Relaxed surfaces of Ti3AlO (Cmcm)

Miller indices refer to the conventional cell with roughly a = 3.0 Å, b = 10.7 Å, c = 8.5 Å. A slab's termination, or an adsorbate's site, needn't be the most stable one. Unless it was free, the lattice is the bulk crystal's, which may come from another functional.

A (010) slab with Ti2O4 beyond the crystal's formula (Al8O12Ti26), relaxed in r2SCAN:
46
Lattice="3.0179 0 0 0 16.9957 0 0 0 26.0843" pbc="T T F"
Ti 0 10.649 7.534
O 0 4.792 7.736
O 0 8.686 7.781
O 0 16.465 7.832
O 0 12.599 7.857
Ti 0 6.689 8.242
Ti 0 14.584 8.348
Ti 1.509 4.223 8.816
Ti 1.509 0.031 8.919
Ti 1.509 8.919 9.163
Ti 1.509 12.373 9.237
Al 0 2.123 10.204
Al 1.509 6.43 10.378
Al 1.509 14.823 10.5
Al 0 10.633 10.566
Ti 0 4.486 11.484
Ti 0 16.755 11.618
Ti 0 8.243 11.659
Ti 0 13.007 11.778
Ti 1.509 2.092 12.619
Ti 1.509 10.662 12.793
O 1.509 4.208 12.886
O 1.509 0 13.042
O 1.509 8.498 13.042
O 1.509 12.788 13.199
Ti 1.509 6.334 13.291
Ti 1.509 14.904 13.466
Ti 0 3.988 14.306
Ti 0 8.753 14.426
Ti 0 0.241 14.467
Ti 0 12.51 14.601
Al 0 6.362 15.519
Al 1.509 2.172 15.585
Al 1.509 10.566 15.707
Al 0 14.873 15.88
Ti 1.509 4.623 16.847
Ti 1.509 8.077 16.922
Ti 1.509 16.965 17.165
Ti 1.509 12.773 17.269
Ti 0 2.412 17.736
Ti 0 10.307 17.842
O 0 4.397 18.227
O 0 0.531 18.252
O 0 8.31 18.303
O 0 12.204 18.348
Ti 0 6.347 18.55

A (010) slab with O2 beyond the crystal's formula (Al4O6Ti12), relaxed in r2SCAN:
22
Lattice="3.0179 0 0 0 8.4979 0 0 0 25.3847" pbc="T T F"
O 0 4.498 7.487
O 0 8.249 7.487
Ti 0 6.373 8.013
Ti 1.509 0.218 8.617
Ti 1.509 4.031 8.617
Al 0 2.124 10.043
Al 1.509 6.373 10.122
Ti 0 4.488 11.285
Ti 0 8.259 11.285
Ti 1.509 2.124 12.381
O 1.509 0 12.692
O 1.509 4.249 12.692
Ti 1.509 6.373 13.004
Ti 0 0.239 14.1
Ti 0 4.01 14.1
Al 1.509 2.124 15.263
Al 0 6.373 15.342
Ti 1.509 4.467 16.768
Ti 1.509 8.28 16.768
Ti 0 2.124 17.371
O 0 0.249 17.898
O 0 4 17.898

A (010) slab with Ti2O2 beyond the crystal's formula (Al4O6Ti14), relaxed in r2SCAN:
24
Lattice="3.0179 0 0 0 8.4979 0 0 0 26.0843" pbc="T T F"
Ti 0 2.124 7.518
O 0 0.069 7.759
O 0 4.18 7.759
Ti 0 6.373 8.164
Ti 1.509 0.259 9.051
Ti 1.509 3.99 9.051
Al 0 2.124 10.42
Al 1.509 6.373 10.352
Ti 0 4.522 11.643
Ti 0 8.225 11.643
Ti 1.509 2.124 12.707
O 1.509 0 13.042
O 1.509 4.249 13.042
Ti 1.509 6.373 13.377
Ti 0 0.273 14.441
Ti 0 3.976 14.441
Al 1.509 2.124 15.733
Al 0 6.373 15.664
Ti 1.509 4.508 17.033
Ti 1.509 8.239 17.033
Ti 0 2.124 17.921
O 0 4.318 18.326
O 0 8.429 18.326
Ti 0 6.373 18.567
